Relaxed point defects in Ni9Ge2As2Be2 (Fmm2)

Each is one defect in a periodic cell, named by the atoms that it adds and removes. Nearby atoms may have rearranged, and its site needn't be the most stable one. Unless it was free, the lattice is the bulk crystal's, which may come from another functional.

One interstitial C atom (As8Be8CGe8Ni36), relaxed in r2SCAN with the lattice free:
61
Lattice="-0.0852 0 -8.9684 -6.1969 6.1359 4.4241 12.3937 0 -8.8482" pbc="T T T"
Ni 8.388 1.316 -14.558
Be 9.234 3.032 -13.406
Ni 4.766 2.321 -12.363
Ni 10.106 1.313 -12.283
Ni 7.467 2.256 -12.284
As 6.124 4.209 -12.1
Be 9.245 3.052 -11.176
Ge 4.166 6.134 -10.186
Ni 4.811 3.844 -10.123
Ni 7.484 3.845 -10.08
Ni 2.191 4.817 -10.134
Ni 3.894 1.34 -10.03
Ni 8.46 1.318 -10.03
As 6.19 1.931 -9.731
Be 3.037 3.101 -8.982
Be 9.266 3.035 -8.921
Ni 6.119 6.134 -8.905
Ge 1.976 6.134 -8.034
Ni 2.209 1.337 -7.931
Ni -1.43 3.812 -7.939
Ni 1.27 3.877 -7.86
Ni 3.909 4.82 -7.859
Ni 10.121 1.312 -7.794
Ni 4.824 2.299 -7.837
Ni 7.51 2.3 -7.778
As -0.073 1.924 -7.676
As 6.182 4.245 -7.554
Ge -1.843 6.134 -7.525
Be 3.048 3.081 -6.752
Ni 0.2 6.134 -6.567
Ni -1.386 2.289 -5.699
Ni 1.287 2.288 -5.656
Ge -4.272 6.134 -5.742
Ge 4.212 6.134 -5.703
Ni 3.886 1.352 -5.634
Ni 4.84 3.844 -5.622
Ni 7.523 3.852 -5.586
Ni -2.303 4.793 -5.606
Ni 2.263 4.815 -5.606
As 6.195 1.9 -5.312
As -0.007 4.202 -5.307
Be 3.069 3.098 -4.497
Ni 6.179 6.134 -4.425
Ni -3.988 4.797 -3.506
Ge -2.013 6.134 -3.465
Ge 1.96 6.134 -3.461
Ni 2.277 1.312 -3.408
Ni -1.373 3.834 -3.413
Ni 1.313 3.833 -3.354
Ni 3.924 4.821 -3.37
As -0.015 1.888 -3.13
Be 3.11 3.059 -2.244
Ni -0.018 6.134 -2.202
Ge -4.432 6.134 -1.544
Ni -1.357 2.289 -1.198
Ni 1.326 2.282 -1.162
Ni -2.311 4.781 -1.21
As -0.002 4.234 -0.888
C -2.988 6.134 -0.053
Ni -3.92 4.821 1.017
Be -3.086 3.074 2.18
